Relaxed structures: Fm-3m PtSn2(111) on F-43m GaAs(110)

5 cells of PtSn2(111) on 4 of GaAs(110), with [1-21] along [1-10]; the film is strained by +1.1% and −1.0% in the plane and +0.1% along its normal. The learned potential PET-MAD placed the film on the substrate, for up to three pairs of terminations. DFT then relaxed up to 6 Å on each side of the interface, with the rest of the substrate held and the rest of the film rigid, and the same atoms of each slab alone.

The interface (48 As, 48 Ga, 20 Pt and 40 Sn atoms), relaxed in r2SCAN+rVV10:
156
Lattice="-7.9899 0 0 -3.9949 -11.2994 0 0 0 51.2" pbc="T T F"
As -7.998 -10.071 6.835
As -4.003 -10.071 6.835
As -7.998 -4.421 6.835
As -4.003 -4.421 6.835
Ga -9.995 -8.879 7.504
Ga -6 -8.879 7.504
Ga -6 -3.229 7.504
Ga -2.005 -3.229 7.504
Ga -7.991 -11.285 8.988
Ga -3.996 -11.285 8.988
Ga -7.991 -5.635 8.988
Ga -3.996 -5.635 8.988
As -9.99 -7.053 9.088
As -5.995 -7.053 9.088
As -5.995 -1.403 9.088
As -2 -1.403 9.088
As -7.991 -9.912 11.054
As -3.996 -9.912 11.054
Ga -9.988 -8.489 11.085
Ga -5.992 -8.489 11.085
As -7.991 -4.263 11.054
As -3.996 -4.263 11.054
Ga -5.992 -2.839 11.085
Ga -1.998 -2.839 11.085
As -9.987 -7.062 13.067
As -5.992 -7.062 13.067
Ga -7.99 -5.65 13.067
Ga -3.995 -5.65 13.067
As -5.992 -1.412 13.067
As -1.998 -1.412 13.067
Ga -3.995 0 13.067
Ga 0 0 13.067
As -7.99 -9.887 15.065
As -3.995 -9.887 15.065
Ga -9.987 -8.475 15.065
Ga -5.992 -8.475 15.065
As -7.99 -4.237 15.065
As -3.995 -4.237 15.065
Ga -5.992 -2.825 15.065
Ga -1.998 -2.825 15.065
As -9.987 -7.062 17.062
As -5.992 -7.062 17.062
Ga -7.99 -5.65 17.062
Ga -3.995 -5.65 17.062
As -5.992 -1.412 17.062
As -1.998 -1.412 17.062
Ga -3.995 0 17.062
Ga 0 0 17.062
As -7.99 -9.887 19.059
As -3.995 -9.887 19.059
Ga -9.987 -8.475 19.059
Ga -5.992 -8.475 19.059
As -7.99 -4.237 19.059
As -3.995 -4.237 19.059
Ga -5.992 -2.825 19.059
Ga -1.998 -2.825 19.059
As -9.987 -7.062 21.057
As -5.992 -7.062 21.057
Ga -7.99 -5.65 21.057
Ga -3.995 -5.65 21.057
As -5.992 -1.412 21.057
As -1.998 -1.412 21.057
Ga -3.995 0 21.057
Ga 0 0 21.057
As -7.99 -9.887 23.055
As -3.995 -9.887 23.055
Ga -9.987 -8.475 23.055
Ga -5.992 -8.475 23.055
As -7.99 -4.237 23.055
As -3.995 -4.237 23.055
Ga -5.992 -2.825 23.055
Ga -1.998 -2.825 23.055
As -9.974 -7.037 25.045
As -6 -6.99 24.967
Ga -7.986 -0.046 25.017
Ga -7.991 -5.587 25.126
Ga -3.986 -5.619 25.064
As -1.992 -1.457 25.071
As -5.998 -1.447 25.064
Ga -4.001 -0.05 25.062
Ga -6.014 -8.527 26.799
As -4.018 -9.9 26.953
Ga -9.977 -8.547 26.966
As -7.957 -9.928 27.055
As -4.02 -4.205 27.083
Ga -1.967 -2.854 27.099
Ga -6.008 -2.77 27.136
As -7.939 -4.26 27.25
As -9.993 -7.004 28.848
As -6.049 -7.336 28.859
Ga -4.14 -5.814 28.896
As -5.974 -1.075 28.976
Ga -4.143 -11.173 29.053
As -2.019 -1.452 29.084
Ga -7.855 -10.985 29.33
Ga -7.911 -5.725 29.339
Sn -5.349 -9.274 30.656
Sn -1.35 -3.065 31.219
Sn -9.438 -7.844 31.27
Sn -5.112 -5.302 31.333
Sn -5.323 -1.1 31.527
Pt -7.846 -10.013 31.77
Pt -7.925 -5.473 31.907
Pt -3.987 -7.655 32.424
Pt -3.833 -3.146 32.463
Pt -7.871 -1.12 32.482
Sn -6.65 -7.705 32.997
Sn -2.493 -0.76 33.023
Sn -10.776 -10.017 33.091
Sn -2.523 -5.451 33.13
Sn -6.576 -3.354 33.18
Sn -8.017 -9.955 34.772
Sn -7.975 -5.467 34.898
Sn -4 -7.673 35.08
Sn -3.944 -3.137 35.084
Sn -7.984 -0.926 35.116
Pt -10.619 -9.937 35.927
Pt -6.693 -7.711 35.876
Pt -2.681 -0.861 35.924
Pt -2.637 -5.415 35.96
Pt -6.65 -3.182 35.956
Sn -5.32 -9.944 36.853
Sn -9.315 -7.684 36.853
Sn -5.32 -5.424 36.853
Sn -1.325 -3.164 36.853
Sn -5.32 -0.904 36.853
Sn -10.666 -9.945 38.716
Sn -6.671 -7.685 38.716
Sn -2.676 -5.425 38.716
Sn -6.671 -3.165 38.716
Sn -2.676 -0.905 38.716
Pt -5.328 -9.944 39.65
Pt -9.323 -7.684 39.65
Pt -5.328 -5.424 39.65
Pt -1.333 -3.164 39.65
Pt -5.328 -0.905 39.65
Sn -7.987 -9.944 40.564
Sn -3.992 -7.684 40.564
Sn -7.987 -5.424 40.564
Sn -3.992 -3.164 40.564
Sn -7.987 -0.904 40.564
Sn -5.353 -9.949 42.49
Sn -9.348 -7.689 42.49
Sn -5.353 -5.429 42.49
Sn -1.358 -3.169 42.49
Sn -5.353 -0.909 42.49
Pt -8.001 -9.951 43.271
Pt -4.006 -7.692 43.271
Pt -8.001 -5.432 43.271
Pt -4.006 -3.172 43.271
Pt -8.001 -0.912 43.271
Sn -10.662 -9.951 44.371
Sn -6.667 -7.691 44.371
Sn -2.672 -5.432 44.371
Sn -6.667 -3.172 44.371
Sn -2.672 -0.912 44.371

The strained slab of Fm-3m PtSn2(111) alone (20 Pt and 40 Sn atoms), relaxed in r2SCAN+rVV10:
60
Lattice="-7.9899 0 0 -3.9949 -11.2994 0 0 0 26.88" pbc="T T F"
Sn -5.319 -10.012 6.91
Sn -9.314 -7.752 6.91
Sn -5.319 -5.492 6.91
Sn -1.324 -3.232 6.91
Sn -5.319 -0.972 6.91
Pt -7.984 -9.996 7.956
Pt -3.989 -7.736 7.956
Pt -7.984 -5.476 7.956
Pt -3.989 -3.216 7.956
Pt -7.984 -0.956 7.956
Sn -10.633 -9.987 8.735
Sn -6.638 -7.727 8.735
Sn -2.643 -5.467 8.735
Sn -6.638 -3.207 8.735
Sn -2.643 -0.948 8.735
Sn -7.971 -9.984 10.655
Sn -3.976 -7.724 10.655
Sn -7.971 -5.464 10.655
Sn -3.976 -3.204 10.655
Sn -7.971 -0.945 10.655
Pt -10.636 -9.978 11.548
Pt -6.641 -7.718 11.548
Pt -2.646 -5.458 11.548
Pt -6.641 -3.199 11.548
Pt -2.646 -0.939 11.548
Sn -5.313 -9.974 12.506
Sn -9.308 -7.714 12.506
Sn -5.313 -5.454 12.506
Sn -1.318 -3.194 12.506
Sn -5.313 -0.934 12.506
Sn -10.659 -9.975 14.37
Sn -6.664 -7.715 14.37
Sn -2.669 -5.455 14.37
Sn -6.664 -3.195 14.37
Sn -2.669 -0.935 14.37
Pt -5.322 -9.974 15.304
Pt -9.317 -7.714 15.304
Pt -5.322 -5.454 15.304
Pt -1.327 -3.195 15.304
Pt -5.322 -0.935 15.304
Sn -7.981 -9.974 16.218
Sn -3.986 -7.714 16.218
Sn -7.981 -5.454 16.218
Sn -3.986 -3.194 16.218
Sn -7.981 -0.934 16.218
Sn -5.346 -9.979 18.143
Sn -9.341 -7.719 18.143
Sn -5.346 -5.459 18.143
Sn -1.351 -3.199 18.143
Sn -5.346 -0.939 18.143
Pt -7.994 -9.981 18.924
Pt -3.999 -7.722 18.924
Pt -7.994 -5.462 18.924
Pt -3.999 -3.202 18.924
Pt -7.994 -0.942 18.924
Sn -10.655 -9.981 20.025
Sn -6.66 -7.721 20.025
Sn -2.665 -5.462 20.025
Sn -6.66 -3.202 20.025
Sn -2.665 -0.942 20.025
